Relaxed structures: P42/mnm MgF2(101) on P-31m SrSb2O6(10-11)

3 cells of MgF2(101) on 2 of SrSb2O6(10-11), with [10-1] along [1-210]; the film is strained by +2.3% and −3.8% in the plane and +0.5% along its normal. The learned potential PET-MAD placed the film on the substrate, for up to three pairs of terminations. DFT then relaxed up to 6 Å on each side of the interface, with the rest of the substrate held and the rest of the film rigid, and the same atoms of each slab alone.

The interface (96 F, 48 Mg, 72 O, 24 Sb and 12 Sr atoms), relaxed in r2SCAN+rVV10:
252
Lattice="5.2861 0 0 0 14.0786 0 0 0 53.76" pbc="T T F"
O 4.782 0.345 6.847
O 3.729 3.114 6.809
O 2.139 7.385 6.847
O 1.086 10.154 6.809
Sb 5.244 2.027 7.501
O 0.985 3.767 7.537
Sb 2.601 9.067 7.501
O 3.628 10.806 7.537
Sr 0.146 6.207 7.865
Sr 2.789 13.246 7.865
O 1.722 1.429 8.234
O 4.365 8.469 8.234
Sb 2.661 3.19 8.459
Sb 0.018 10.229 8.459
O 3.3 5.043 8.9
O 0.657 12.082 8.9
O 4.269 2.214 9.193
O 1.625 9.253 9.193
O 0.986 6.155 10.218
O 3.629 13.195 10.218
O 1.959 3.378 10.328
O 4.602 10.417 10.328
Sb 2.644 5.191 10.786
Sb 0.001 12.23 10.786
O 3.63 6.897 11.102
O 0.987 13.937 11.102
Sr 0.02 2.183 11.432
Sr 2.663 9.222 11.432
O 4.29 4.482 11.673
O 1.647 11.521 11.673
Sb 0 6.186 11.961
Sb 2.643 13.225 11.961
O 3.294 0.98 12.4
O 0.651 8.02 12.4
O 1.647 5.215 12.529
O 4.29 12.254 12.529
O 0.996 2.102 13.711
O 3.639 9.142 13.711
O 4.636 6.337 13.84
O 1.992 13.377 13.84
Sb 2.643 1.131 14.279
Sb 0 8.171 14.279
O 3.639 2.835 14.566
O 0.996 9.874 14.566
Sr 2.643 5.147 14.859
Sr 0 12.187 14.859
O 4.29 0.42 15.151
O 1.647 7.459 15.151
Sb 0 2.124 15.438
Sb 2.643 9.163 15.438
O 0.651 3.957 15.877
O 3.294 10.997 15.877
O 1.647 1.153 16.007
O 4.29 8.192 16.007
O 3.639 5.08 17.188
O 0.996 12.119 17.188
O 4.636 2.275 17.318
O 1.992 9.314 17.318
Sb 0 4.108 17.757
Sb 2.643 11.148 17.757
O 0.996 5.812 18.044
O 3.639 12.852 18.044
Sr 2.643 1.085 18.336
Sr 0 8.124 18.336
O 1.647 3.397 18.628
O 4.29 10.437 18.628
Sb 2.643 5.101 18.916
Sb 0 12.14 18.916
O 3.294 6.934 19.355
O 0.651 13.974 19.355
O 4.29 4.13 19.484
O 1.647 11.169 19.484
O 3.639 1.017 20.666
O 0.996 8.057 20.666
O 1.992 5.252 20.795
O 4.636 12.291 20.795
Sb 0 0.046 21.234
Sb 2.643 7.086 21.234
O 0.994 1.75 21.465
O 3.648 8.785 21.553
Sr 5.253 4.031 21.78
Sr 2.641 11.103 21.789
O 1.663 13.404 22.036
O 4.283 6.382 22.152
Sb 2.632 1.034 22.354
Sb 0.007 8.086 22.431
O 3.208 2.89 22.865
O 0.703 9.891 22.866
O 4.29 0.094 22.958
O 1.653 7.109 22.979
O 1.858 1.117 24.145
O 0.844 3.952 24.112
O 3.731 11.107 24.074
O 4.691 8.277 24.364
Sb 2.446 2.907 24.716
Sb 0.068 10.128 24.748
O 1.02 11.869 24.834
O 3.341 4.625 25.297
Sr 5.261 14.063 25.296
Sr 2.55 7.037 25.364
O 4.091 2.228 25.529
O 1.765 9.605 25.692
Sb 2.722 11.41 25.738
Sb 5.128 3.924 25.823
O 3.013 13.245 26.164
O 1.246 2.609 26.271
O 0.485 5.565 26.46
O 4.37 10.459 26.476
F 4.499 7.89 27.56
F 1.99 7.387 27.673
F 2.081 11.472 27.688
F 4.998 12.8 27.735
F 4.729 3.455 27.852
Mg 3.239 13.484 28.245
Mg 0.392 6.496 28.258
Mg 0.267 11.037 28.315
F 2.407 2.497 28.377
Mg 0.663 1.899 28.495
Mg 3.067 8.755 28.467
Mg 3.129 4.135 28.744
F 1.558 0.189 28.971
F 4.295 0.933 29.046
F 4.077 5.704 29.148
F 1.35 9.57 29.103
F 1.453 4.998 29.199
F 4.011 10.27 29.204
F 3.095 12.657 30.098
F 0.381 7.337 30.168
F 0.42 11.934 30.166
F 0.424 2.658 30.292
F 3.021 7.983 30.262
F 3.153 3.432 30.541
Mg 4.086 1.75 30.947
Mg 1.39 8.824 30.948
Mg 1.446 13.457 30.857
Mg 1.415 4.184 31.034
Mg 4.09 6.527 30.976
Mg 4.07 11.181 30.963
F 5.128 0.257 31.652
F 2.463 0.897 31.656
F 5.104 5.037 31.746
F 2.458 5.676 31.717
F 5.09 9.692 31.723
F 2.45 10.315 31.697
F 1.371 7.954 32.745
F 4.01 12.058 32.739
F 1.378 12.636 32.713
F 4.075 2.581 32.795
F 1.397 3.282 32.786
F 4.024 7.36 32.77
Mg 2.424 1.784 33.505
Mg 5.067 4.131 33.505
Mg 2.424 6.477 33.505
Mg 5.067 8.824 33.505
Mg 2.424 11.17 33.505
Mg 5.067 13.516 33.505
F 3.506 0.343 34.276
F 0.859 0.878 34.277
F 3.506 5.036 34.276
F 0.859 5.571 34.277
F 3.506 9.729 34.276
F 0.859 10.264 34.277
F 2.382 2.691 35.272
F 5.025 3.226 35.274
F 2.382 7.384 35.272
F 5.025 7.919 35.274
F 2.382 12.077 35.272
F 5.025 12.612 35.274
Mg 0.82 1.784 36.044
Mg 3.463 4.131 36.044
Mg 0.82 6.477 36.044
Mg 3.463 8.824 36.044
Mg 0.82 11.17 36.044
Mg 3.463 13.516 36.044
F 1.902 0.343 36.815
F 4.541 0.878 36.816
F 1.902 5.036 36.815
F 4.541 5.571 36.816
F 1.902 9.729 36.815
F 4.541 10.264 36.816
F 0.779 2.691 37.811
F 3.421 3.226 37.813
F 0.779 7.384 37.811
F 3.421 7.919 37.813
F 0.779 12.077 37.811
F 3.421 12.612 37.813
Mg 4.502 1.784 38.583
Mg 1.859 4.131 38.583
Mg 4.502 6.477 38.583
Mg 1.859 8.824 38.583
Mg 4.502 11.17 38.583
Mg 1.859 13.516 38.583
F 0.298 0.343 39.354
F 2.938 0.878 39.355
F 0.298 5.036 39.354
F 2.938 5.571 39.355
F 0.298 9.729 39.354
F 2.938 10.264 39.355
F 4.461 2.691 40.35
F 4.461 7.384 40.35
F 4.461 12.077 40.35
F 1.818 3.226 40.352
F 1.818 7.919 40.352
F 1.818 12.612 40.352
Mg 2.898 1.784 41.122
Mg 0.256 4.131 41.122
Mg 2.898 6.477 41.122
Mg 0.256 8.824 41.122
Mg 2.898 11.17 41.122
Mg 0.256 13.516 41.122
F 3.981 0.343 41.893
F 1.334 0.878 41.894
F 3.981 5.036 41.893
F 1.334 5.571 41.894
F 3.981 9.729 41.893
F 1.334 10.264 41.894
F 2.864 2.664 42.912
F 0.221 3.249 42.912
F 2.864 7.357 42.912
F 0.221 7.942 42.912
F 2.864 12.05 42.912
F 0.221 12.635 42.912
Mg 1.276 1.801 43.673
Mg 3.919 4.113 43.671
Mg 1.276 6.493 43.673
Mg 3.919 8.806 43.671
Mg 1.276 11.186 43.673
Mg 3.919 13.498 43.671
F 2.32 0.309 44.373
F 4.962 0.909 44.374
F 2.32 5.002 44.373
F 4.962 5.602 44.374
F 2.32 9.695 44.373
F 4.962 10.295 44.374
F 1.206 2.657 45.527
F 3.849 3.258 45.527
F 1.206 7.35 45.527
F 3.849 7.951 45.527
F 1.206 12.042 45.527
F 3.849 12.644 45.527
Mg 4.865 1.661 46.174
Mg 2.223 4.252 46.176
Mg 4.865 6.354 46.174
Mg 2.223 8.945 46.176
Mg 4.865 11.046 46.174
Mg 2.223 13.638 46.176
F 0.686 0.314 46.954
F 3.329 0.907 46.956
F 0.686 5.007 46.954
F 3.329 5.6 46.956
F 0.686 9.7 46.954
F 3.329 10.293 46.956

The strained slab of P42/mnm MgF2(101) alone (96 F and 48 Mg atoms), relaxed in r2SCAN+rVV10:
144
Lattice="5.2861 0 0 0 14.0786 0 0 0 33.6" pbc="T T F"
F 2.027 2.658 7.17
F 4.669 3.267 7.17
F 2.027 7.351 7.17
F 4.67 7.96 7.17
F 2.027 12.044 7.17
F 4.67 12.653 7.17
Mg 0.482 1.911 7.932
Mg 3.125 4.014 7.933
Mg 0.482 6.604 7.933
Mg 3.126 8.707 7.933
Mg 0.482 11.297 7.932
Mg 3.126 13.4 7.932
F 1.496 0.316 8.583
F 4.138 0.918 8.582
F 1.496 5.008 8.583
F 4.139 5.61 8.583
F 1.496 9.701 8.583
F 4.139 10.303 8.583
F 0.385 2.655 9.74
F 3.029 3.271 9.741
F 0.385 7.348 9.74
F 3.029 7.964 9.741
F 0.386 12.04 9.741
F 3.029 12.657 9.741
Mg 4.063 1.77 10.431
Mg 1.42 4.156 10.431
Mg 4.063 6.462 10.431
Mg 1.42 8.849 10.431
Mg 4.063 11.155 10.431
Mg 1.42 13.542 10.431
F 5.106 0.31 11.188
F 2.464 0.922 11.189
F 5.106 5.002 11.188
F 2.464 5.615 11.189
F 5.106 9.696 11.188
F 2.463 10.308 11.189
F 4.031 2.654 12.228
F 1.388 3.273 12.228
F 4.03 7.347 12.228
F 1.389 7.966 12.229
F 4.031 12.039 12.228
F 1.388 12.658 12.228
Mg 2.429 1.79 12.985
Mg 5.072 4.136 12.985
Mg 2.429 6.483 12.985
Mg 5.072 8.829 12.985
Mg 2.429 11.176 12.985
Mg 5.072 13.522 12.985
F 3.511 0.349 13.756
F 0.864 0.884 13.758
F 3.511 5.042 13.756
F 0.864 5.577 13.758
F 3.511 9.735 13.756
F 0.864 10.27 13.758
F 2.388 2.697 14.752
F 5.03 3.232 14.754
F 2.388 7.389 14.752
F 5.03 7.925 14.754
F 2.388 12.082 14.752
F 5.03 12.618 14.754
Mg 0.825 1.79 15.524
Mg 3.468 4.136 15.524
Mg 0.825 6.483 15.524
Mg 3.468 8.829 15.524
Mg 0.825 11.176 15.524
Mg 3.468 13.522 15.524
F 1.907 0.349 16.295
F 4.547 0.884 16.297
F 1.907 5.042 16.295
F 4.547 5.577 16.297
F 1.907 9.735 16.295
F 4.547 10.27 16.297
F 0.784 2.697 17.291
F 3.427 3.232 17.293
F 0.784 7.389 17.291
F 3.427 7.925 17.293
F 0.784 12.082 17.291
F 3.427 12.618 17.293
Mg 4.508 1.79 18.063
Mg 1.865 4.136 18.063
Mg 4.508 6.483 18.063
Mg 1.865 8.829 18.063
Mg 4.508 11.176 18.063
Mg 1.865 13.522 18.063
F 0.304 0.349 18.834
F 2.943 0.884 18.836
F 0.304 5.042 18.834
F 2.943 5.577 18.836
F 0.304 9.735 18.834
F 2.943 10.27 18.836
F 4.466 2.697 19.83
F 1.823 3.232 19.832
F 4.466 7.389 19.83
F 1.823 7.925 19.832
F 4.466 12.082 19.83
F 1.823 12.618 19.832
Mg 2.904 1.79 20.602
Mg 0.261 4.136 20.602
Mg 2.904 6.483 20.602
Mg 0.261 8.829 20.602
Mg 2.904 11.176 20.602
Mg 0.261 13.522 20.602
F 3.986 0.349 21.373
F 1.339 0.884 21.375
F 3.986 5.042 21.373
F 1.339 5.577 21.375
F 3.986 9.735 21.373
F 1.339 10.27 21.375
F 2.87 2.67 22.392
F 0.226 3.255 22.392
F 2.87 7.363 22.392
F 0.226 7.948 22.392
F 2.87 12.056 22.392
F 0.226 12.641 22.392
Mg 1.281 1.806 23.153
Mg 3.924 4.119 23.152
Mg 1.281 6.499 23.153
Mg 3.924 8.811 23.152
Mg 1.281 11.192 23.153
Mg 3.924 13.504 23.152
F 2.325 0.315 23.853
F 4.967 0.915 23.854
F 2.325 5.008 23.853
F 4.967 5.608 23.854
F 2.325 9.701 23.853
F 4.967 10.301 23.854
F 1.212 2.663 25.007
F 3.854 3.264 25.007
F 1.212 7.355 25.007
F 3.854 7.957 25.007
F 1.212 12.048 25.007
F 3.854 12.649 25.007
Mg 4.87 1.666 25.654
Mg 2.228 4.258 25.656
Mg 4.87 6.359 25.654
Mg 2.228 8.951 25.656
Mg 4.87 11.052 25.654
Mg 2.228 13.643 25.656
F 0.692 0.32 26.434
F 3.334 0.913 26.436
F 0.692 5.013 26.434
F 3.334 5.606 26.436
F 0.692 9.706 26.434
F 3.334 10.299 26.436
